Relaxed structures: Pm-3m Sc3InN(100) on I4/mcm Ba3SiO5(001)

5 cells of Sc3InN(100) on 2 of Ba3SiO5(001), with [02-1] along [110]; the film is strained by +3.0% and +3.0% in the plane and −1.8% along its normal. The learned potential PET-MAD placed the film on the substrate, for up to three pairs of terminations. DFT then relaxed up to 6 Å on each side of the interface, with the rest of the substrate held and the rest of the film rigid, and the same atoms of each slab alone.

The interface (48 Ba, 15 In, 15 N, 80 O, 45 Sc and 16 Si atoms), relaxed in r2SCAN+rVV10:
219
Lattice="7.2517 7.2517 0 -7.2517 7.2517 0 0 0 50.4" pbc="T T F"
O -0.014 7.24 7.112
O 7.238 7.24 7.112
Ba -1.165 1.927 7.175
Ba 1.157 5.317 7.171
Ba -1.165 9.179 7.175
Ba 1.157 12.569 7.171
O 0.989 2.771 8.787
O -0.985 4.454 8.771
O 0.989 10.022 8.787
O -0.985 11.706 8.771
O -4.509 6.19 8.865
O 2.743 6.19 8.865
O -2.739 8.317 8.879
O 4.512 8.317 8.879
Ba -3.626 3.628 9.844
Si 0.001 3.621 9.773
Ba 3.626 3.628 9.844
Si -3.626 7.249 9.75
Si 3.626 7.249 9.75
Si 0.001 10.873 9.773
Ba 0.002 0.002 9.896
Ba 0.002 7.253 9.896
O -0.877 2.658 10.783
O 0.877 4.599 10.771
O -2.651 6.378 10.777
O 4.601 6.378 10.777
O -4.601 8.111 10.783
O 2.65 8.111 10.783
O -0.877 9.91 10.783
O 0.876 11.85 10.771
O 0 0 12.585
Ba 1.318 2.308 12.585
O -3.626 3.626 12.585
O 3.626 3.626 12.585
Ba -1.318 4.944 12.585
Ba -4.944 5.934 12.585
Ba 2.308 5.934 12.585
O 0 7.252 12.585
Ba -2.308 8.57 12.585
Ba 4.944 8.57 12.585
Ba 1.318 9.559 12.585
Ba -1.318 12.196 12.585
O -0.929 2.697 14.411
O 0.929 4.555 14.411
O -2.697 6.323 14.411
O 4.555 6.323 14.411
O -4.555 8.181 14.411
O 2.697 8.181 14.411
O -0.929 9.949 14.411
O 0.929 11.806 14.411
Ba 0 0 15.395
Ba -3.626 3.626 15.395
Si 0 3.626 15.395
Ba 3.626 3.626 15.395
Si -3.626 7.252 15.395
Ba 0 7.252 15.395
Si 3.626 7.252 15.395
Si 0 10.878 15.395
O 0.929 2.697 16.379
O -0.929 4.555 16.379
O -4.555 6.323 16.379
O 2.697 6.323 16.379
O -2.697 8.181 16.379
O 4.555 8.181 16.379
O 0.929 9.949 16.379
O -0.929 11.806 16.379
O 0 0 18.205
Ba -1.318 2.308 18.205
O -3.626 3.626 18.205
O 3.626 3.626 18.205
Ba 1.318 4.944 18.205
Ba -2.308 5.934 18.205
Ba 4.944 5.933 18.205
O 0 7.252 18.205
Ba -4.944 8.57 18.205
Ba 2.308 8.57 18.205
Ba -1.318 9.559 18.205
Ba 1.318 12.196 18.205
O 0.929 2.697 20.032
O -0.929 4.555 20.032
O -4.555 6.323 20.032
O 2.697 6.323 20.032
O -2.697 8.181 20.032
O 4.555 8.181 20.032
O 0.929 9.949 20.032
O -0.929 11.806 20.032
Ba 0 0 21.016
Ba -3.626 3.626 21.016
Si 0 3.626 21.016
Ba 3.626 3.626 21.016
Si -3.626 7.252 21.016
Ba 0 7.252 21.016
Si 3.626 7.252 21.016
Si 0 10.878 21.016
O -0.929 2.697 22
O 0.929 4.555 22
O -2.697 6.323 22
O 4.555 6.323 22
O -4.555 8.181 22
O 2.697 8.181 22
O -0.929 9.949 22
O 0.929 11.806 22
Ba 1.284 2.293 23.844
Ba -1.277 4.958 23.845
Ba 2.318 5.942 23.819
Ba -4.957 5.968 23.839
Ba -2.293 8.53 23.834
Ba 4.932 8.565 23.819
Ba 1.288 9.586 23.847
O -3.633 3.665 23.882
O 7.213 7.243 23.906
O 0.03 7.263 23.896
O -3.611 10.832 23.884
Ba -1.292 12.176 23.854
O -0.951 2.756 25.573
O 0.991 4.502 25.593
O 4.477 6.267 25.643
O -2.627 6.423 25.64
O 2.737 8.209 25.586
O -4.638 8.061 25.662
O -0.89 9.939 25.662
O 0.893 11.835 25.666
Ba -3.619 3.691 26.419
Ba -3.61 10.796 26.415
Si 0.012 3.628 26.609
Ba 7.197 7.23 26.593
Ba 0.045 7.3 26.597
Si 3.611 7.272 26.616
Si -3.619 7.243 26.679
Si 0.005 10.884 26.711
O -0.925 4.665 27.449
O 0.932 2.587 27.463
O 4.598 8.162 27.569
O -2.838 8.318 27.632
O 1.036 9.93 27.558
O -1.024 11.827 27.572
O -4.371 6.178 27.665
O 2.631 6.465 27.651
Ba -2.299 5.462 29.313
Ba 4.519 5.517 29.27
Ba -4.922 9.007 29.299
Ba 2.722 8.983 29.278
O -2.689 3.171 30.259
O 2.724 4.045 30.253
Sc -2.204 2.888 32.049
Sc 2.243 4.314 32.049
In 0.754 1.366 32.518
In -0.713 5.837 32.523
Sc -3.606 7.229 32.51
In 3.645 7.228 32.474
Sc 0.65 8.682 32.465
In -2.123 10.105 32.524
In 2.162 11.6 32.529
Sc -0.61 13.022 32.461
Sc 0.02 3.601 34.469
Sc -2.866 5.011 34.531
Sc 4.344 5.051 34.503
Sc 1.48 6.472 34.519
Sc 5.812 7.982 34.517
Sc -4.346 9.443 34.53
Sc 2.948 9.403 34.505
N -2.147 2.876 34.565
N 2.188 4.326 34.563
Sc -5.782 6.501 34.611
N -3.606 7.227 34.606
Sc -1.431 7.953 34.613
N 0.755 8.675 34.585
Sc 0.02 10.853 34.595
N -0.715 13.031 34.583
Sc -2.14 2.872 36.745
Sc 2.181 4.33 36.745
In 0.742 1.434 36.783
In -0.702 5.769 36.784
Sc -3.606 7.227 36.767
In 3.646 7.227 36.776
Sc 0.774 8.661 36.758
In -2.16 10.135 36.787
In 2.2 11.572 36.787
Sc -0.735 13.046 36.757
N -2.155 2.876 38.956
Sc 0.019 3.602 38.955
N 2.196 4.327 38.956
Sc -2.879 5.051 38.957
Sc 4.37 5.053 38.955
Sc -5.782 6.503 38.955
Sc 1.472 6.502 38.957
N -3.606 7.227 38.956
Sc -1.431 7.953 38.955
Sc 5.823 7.952 38.957
N 0.745 8.678 38.956
Sc -4.329 9.403 38.957
Sc 2.92 9.404 38.955
Sc 0.022 10.853 38.957
N -0.705 13.029 38.956
Sc -2.156 2.877 41.127
Sc 2.195 4.328 41.127
Sc -3.606 7.228 41.127
Sc 0.745 8.679 41.127
Sc -0.705 13.03 41.127
In 0.744 1.429 41.159
In -0.706 5.78 41.159
In 3.645 7.23 41.159
In -2.156 10.131 41.159
In 2.195 11.581 41.159
N -2.163 2.877 43.277
Sc 0.011 3.6 43.335
N 2.188 4.327 43.277
Sc -2.887 5.048 43.337
Sc 4.363 5.05 43.335
Sc -5.79 6.5 43.335
Sc 1.464 6.498 43.337
N -3.613 7.228 43.277
Sc 5.815 7.949 43.337
Sc -1.439 7.951 43.335
N 0.738 8.678 43.277
Sc -4.337 9.399 43.337
Sc 2.912 9.401 43.335
Sc 0.014 10.849 43.337
N -0.713 13.029 43.277

The strained slab of Pm-3m Sc3InN(100) alone (15 In, 15 N and 45 Sc atoms), relaxed in r2SCAN+rVV10:
75
Lattice="7.2517 7.2517 0 -7.2517 7.2517 0 0 0 24" pbc="T T F"
Sc -2.155 2.877 6.515
Sc 2.195 4.328 6.515
Sc -3.606 7.228 6.515
Sc 0.746 8.678 6.515
Sc -0.705 13.03 6.515
In 0.745 1.427 6.633
In -0.705 5.777 6.633
In 3.646 7.228 6.633
In -2.155 10.129 6.633
In 2.196 11.579 6.633
Sc 0.02 3.602 8.641
Sc -2.88 5.053 8.641
Sc 4.371 5.053 8.641
Sc -5.781 6.503 8.641
Sc 1.47 6.503 8.641
Sc -1.431 7.953 8.641
Sc 5.822 7.954 8.641
Sc -4.331 9.404 8.641
Sc 2.921 9.403 8.641
Sc 0.02 10.854 8.641
N -2.155 2.877 8.652
N 2.196 4.327 8.652
N -3.606 7.228 8.652
N 0.745 8.679 8.652
N -0.705 13.03 8.652
Sc -2.155 2.877 10.846
Sc 2.196 4.328 10.846
Sc -3.606 7.229 10.846
Sc 0.745 8.679 10.846
Sc -0.705 13.03 10.846
In 0.745 1.427 10.868
In -0.705 5.778 10.868
In 3.646 7.228 10.868
In -2.155 10.129 10.868
In 2.196 11.579 10.868
N -2.156 2.878 13.044
Sc 0.019 3.604 13.043
N 2.196 4.328 13.044
Sc -2.879 5.053 13.044
Sc 4.37 5.054 13.043
Sc -5.782 6.505 13.043
Sc 1.472 6.503 13.044
N -3.606 7.229 13.044
Sc -1.431 7.955 13.043
Sc 5.823 7.954 13.044
N 0.745 8.679 13.044
Sc -4.33 9.404 13.044
Sc 2.92 9.405 13.043
Sc 0.021 10.854 13.044
N -0.705 13.03 13.044
In 0.744 1.431 15.246
Sc -2.156 2.879 15.214
Sc 2.195 4.329 15.214
In -0.706 5.782 15.246
Sc -3.606 7.23 15.214
In 3.645 7.232 15.246
Sc 0.745 8.68 15.214
In -2.157 10.133 15.246
In 2.194 11.583 15.246
Sc -0.706 13.031 15.214
N -2.163 2.878 17.365
Sc 0.011 3.601 17.423
N 2.188 4.328 17.365
Sc -2.887 5.05 17.425
Sc 4.362 5.052 17.423
Sc -5.79 6.502 17.423
Sc 1.464 6.5 17.425
N -3.614 7.229 17.365
Sc -1.439 7.952 17.423
Sc 5.815 7.95 17.425
N 0.737 8.68 17.365
Sc -4.338 9.401 17.425
Sc 2.912 9.403 17.423
Sc 0.014 10.851 17.425
N -0.713 13.03 17.365

The interface (48 Ba, 15 In, 15 N, 80 O, 45 Sc and 16 Si atoms), relaxed in r2SCAN+rVV10:
219
Lattice="7.2517 7.2517 0 -7.2517 7.2517 0 0 0 50.4" pbc="T T F"
O -0.014 7.24 7.049
O 7.238 7.24 7.049
Ba -1.165 1.927 7.113
Ba 1.157 5.317 7.109
Ba -1.165 9.179 7.113
Ba 1.157 12.569 7.109
O 0.989 2.771 8.725
O -0.985 4.454 8.709
O 0.989 10.022 8.725
O -0.985 11.706 8.709
O -4.509 6.19 8.803
O 2.743 6.19 8.803
O -2.739 8.317 8.817
O 4.512 8.317 8.817
Si 0.001 3.621 9.71
Si -3.626 7.249 9.688
Si 3.626 7.249 9.688
Si 0.001 10.873 9.71
Ba 0.002 0.002 9.833
Ba -3.626 3.628 9.782
Ba 3.626 3.628 9.782
Ba 0.002 7.253 9.833
O -0.877 2.658 10.721
O 0.877 4.599 10.708
O -2.651 6.378 10.714
O 4.601 6.378 10.714
O -4.601 8.111 10.72
O 2.65 8.111 10.72
O -0.877 9.91 10.721
O 0.876 11.85 10.708
O 0 0 12.522
Ba 1.318 2.308 12.522
O -3.626 3.626 12.522
O 3.626 3.626 12.522
Ba -1.318 4.944 12.522
Ba -4.944 5.934 12.522
Ba 2.308 5.934 12.522
O 0 7.252 12.522
Ba -2.308 8.57 12.522
Ba 4.944 8.57 12.522
Ba 1.318 9.559 12.522
Ba -1.318 12.196 12.522
O -0.929 2.697 14.349
O 0.929 4.555 14.349
O -2.697 6.323 14.349
O 4.555 6.323 14.349
O -4.555 8.181 14.349
O 2.697 8.181 14.349
O -0.929 9.949 14.349
O 0.929 11.806 14.349
Ba 0 0 15.333
Ba -3.626 3.626 15.333
Si 0 3.626 15.333
Ba 3.626 3.626 15.333
Si -3.626 7.252 15.333
Ba 0 7.252 15.333
Si 3.626 7.252 15.333
Si 0 10.878 15.333
O 0.929 2.697 16.317
O -0.929 4.555 16.317
O -4.555 6.323 16.317
O 2.697 6.323 16.317
O -2.697 8.181 16.317
O 4.555 8.181 16.317
O 0.929 9.949 16.317
O -0.929 11.806 16.317
O 0 0 18.143
Ba -1.318 2.308 18.143
O -3.626 3.626 18.143
O 3.626 3.626 18.143
Ba 1.318 4.944 18.143
Ba -2.308 5.934 18.143
Ba 4.944 5.933 18.143
O 0 7.252 18.143
Ba -4.944 8.57 18.143
Ba 2.308 8.57 18.143
Ba -1.318 9.559 18.143
Ba 1.318 12.196 18.143
O 0.929 2.697 19.97
O -0.929 4.555 19.97
O -4.555 6.323 19.97
O 2.697 6.323 19.97
O -2.697 8.181 19.97
O 4.555 8.181 19.97
O 0.929 9.949 19.97
O -0.929 11.806 19.97
Ba 0 0 20.953
Ba -3.626 3.626 20.953
Si 0 3.626 20.953
Ba 3.626 3.626 20.953
Si -3.626 7.252 20.953
Ba 0 7.252 20.953
Si 3.626 7.252 20.953
Si 0 10.878 20.953
O -0.929 2.697 21.937
O 0.929 4.555 21.937
O -2.697 6.323 21.937
O 4.555 6.323 21.937
O -4.555 8.181 21.937
O 2.697 8.181 21.937
O -0.929 9.949 21.937
O 0.929 11.806 21.937
O 0 0 23.835
Ba 1.293 2.325 23.775
O -3.625 3.625 23.838
Ba -1.284 4.941 23.787
Ba 2.322 5.943 23.765
Ba -4.956 5.96 23.763
Ba 4.957 8.543 23.764
Ba -2.321 8.561 23.765
Ba 1.285 9.563 23.787
O -3.625 10.877 23.812
Ba -1.292 12.18 23.776
O -0.001 7.252 23.874
O 4.543 6.322 25.53
O -4.545 8.178 25.525
O -0.913 2.722 25.56
O 0.962 4.533 25.562
O -2.712 6.327 25.616
O 2.706 8.168 25.611
O -0.956 9.974 25.561
O 0.919 11.785 25.562
Ba -3.622 3.623 26.342
Ba -3.623 10.878 26.418
Ba 0.002 0.001 26.536
Ba 0.001 7.254 26.509
Si 0.033 3.619 26.596
Si 3.66 7.228 26.577
Si -3.661 7.277 26.577
Si -0.027 10.887 26.596
O 0.939 9.884 27.449
O 1.005 2.623 27.455
O -0.932 4.621 27.451
O 4.601 8.16 27.54
O -1 11.882 27.457
O 2.781 6.296 27.595
O -4.603 6.359 27.553
O -2.775 8.215 27.583
Ba -2.526 5.579 29.096
Ba 2.53 8.922 29.098
Ba 4.81 5.617 29.287
Ba -4.802 8.882 29.284
O -3.615 3.621 30.22
O -3.618 10.874 30.257
Sc -3.611 3.617 32.112
Sc -3.61 10.868 32.141
N 4.416 5.825 32.517
Sc -5.069 6.521 32.534
Sc 2.174 6.557 32.548
Sc -2.143 7.926 32.548
Sc 5.1 7.963 32.534
N -4.383 8.658 32.518
Sc 0.694 2.154 32.592
N -1.393 2.887 32.593
Sc -0.686 5.064 32.595
N 0.017 7.24 32.58
Sc 0.717 9.421 32.597
N 1.425 11.595 32.593
Sc -0.663 12.329 32.589
Sc -1.5 2.907 34.725
In 1.481 4.341 34.708
In -2.889 5.793 34.709
Sc 4.353 5.772 34.701
In -7.235 7.242 34.729
Sc -4.321 8.711 34.701
In 2.922 8.69 34.71
In -1.448 10.143 34.708
Sc 1.531 11.577 34.725
Sc 0.016 7.242 34.753
Sc 0.741 2.167 36.912
N -1.434 2.891 36.912
Sc -3.61 3.617 36.912
Sc -0.708 5.066 36.911
N 4.367 5.791 36.912
Sc -5.059 6.516 36.911
Sc 2.191 6.518 36.912
N 0.016 7.242 36.912
Sc -2.16 7.968 36.912
Sc 5.093 7.966 36.911
N -4.335 8.692 36.912
Sc 0.742 9.416 36.911
Sc -3.609 10.867 36.911
N 1.467 11.593 36.912
Sc -0.709 12.319 36.912
In 1.468 4.34 39.045
In -2.883 5.79 39.045
In -7.234 7.241 39.045
In 2.918 8.691 39.045
In -1.433 10.142 39.045
Sc -1.433 2.89 39.086
Sc 4.369 5.791 39.086
Sc 0.018 7.242 39.086
Sc -4.333 8.692 39.086
Sc 1.468 11.593 39.086
Sc 0.742 2.163 41.257
N -1.434 2.884 41.259
Sc -3.609 3.613 41.257
Sc -0.707 5.063 41.257
N 4.367 5.785 41.259
Sc -5.058 6.513 41.257
Sc 2.192 6.514 41.257
N 0.016 7.235 41.259
Sc -2.159 7.965 41.257
Sc 5.094 7.963 41.257
N -4.335 8.685 41.259
Sc 0.743 9.414 41.257
Sc -3.608 10.864 41.257
N 1.466 11.586 41.259
Sc -0.708 12.315 41.257
In 1.465 4.339 43.273
In -2.886 5.789 43.273
In -7.237 7.24 43.273
In 2.915 8.69 43.273
In -1.436 10.14 43.273
Sc -1.434 2.887 43.378
Sc 4.367 5.787 43.378
Sc 0.016 7.238 43.378
Sc -4.335 8.688 43.378
Sc 1.467 11.589 43.378

The strained slab of Pm-3m Sc3InN(100) alone (15 In, 15 N and 45 Sc atoms), relaxed in r2SCAN+rVV10:
75
Lattice="7.2517 7.2517 0 -7.2517 7.2517 0 0 0 24" pbc="T T F"
Sc 0.743 2.168 6.533
Sc -3.606 3.617 6.533
Sc -0.704 5.07 6.533
Sc -5.055 6.52 6.532
Sc 2.195 6.519 6.533
Sc -2.155 7.969 6.533
Sc 5.097 7.97 6.533
Sc 0.747 9.422 6.533
Sc -3.606 10.87 6.533
Sc -0.707 12.32 6.533
N -1.429 2.889 6.604
N 4.372 5.79 6.604
N 0.021 7.24 6.604
N -4.33 8.691 6.604
N 1.471 11.591 6.604
In 1.471 4.343 8.744
In -2.88 5.793 8.744
In -7.231 7.243 8.744
In 2.921 8.694 8.744
In -1.43 10.144 8.744
Sc -1.43 2.894 8.766
Sc 4.371 5.794 8.766
Sc 0.02 7.245 8.766
Sc -4.331 8.695 8.766
Sc 1.471 11.596 8.766
Sc 0.745 2.17 10.959
N -1.43 2.893 10.958
Sc -3.606 3.62 10.959
Sc -0.704 5.068 10.957
N 4.372 5.794 10.958
Sc -5.055 6.519 10.957
Sc 2.196 6.521 10.959
N 0.021 7.245 10.958
Sc -2.155 7.971 10.959
Sc 5.098 7.969 10.957
N -4.331 8.695 10.958
Sc 0.746 9.419 10.957
Sc -3.605 10.87 10.957
N 1.471 11.595 10.958
Sc -0.705 12.322 10.959
Sc -1.429 2.893 13.132
In 1.472 4.343 13.092
In -2.879 5.793 13.092
Sc 4.373 5.794 13.132
In -7.23 7.244 13.092
Sc 0.022 7.244 13.132
Sc -4.329 8.695 13.132
In 2.922 8.694 13.092
In -1.429 10.144 13.092
Sc 1.472 11.595 13.132
Sc 0.746 2.166 15.304
N -1.43 2.886 15.306
Sc -3.605 3.616 15.304
Sc -0.703 5.065 15.304
N 4.371 5.787 15.306
Sc -5.054 6.516 15.304
Sc 2.197 6.517 15.304
N 0.02 7.237 15.306
Sc -2.154 7.967 15.304
Sc 5.098 7.966 15.304
N -4.331 8.688 15.306
Sc 0.747 9.416 15.304
Sc -3.604 10.867 15.304
N 1.471 11.589 15.306
Sc -0.704 12.318 15.304
In 1.469 4.342 17.319
In -2.882 5.792 17.319
In -7.233 7.242 17.319
In 2.919 8.693 17.319
In -1.432 10.143 17.319
Sc -1.43 2.889 17.425
Sc 4.372 5.79 17.425
Sc 0.021 7.24 17.425
Sc -4.33 8.691 17.425
Sc 1.471 11.591 17.425
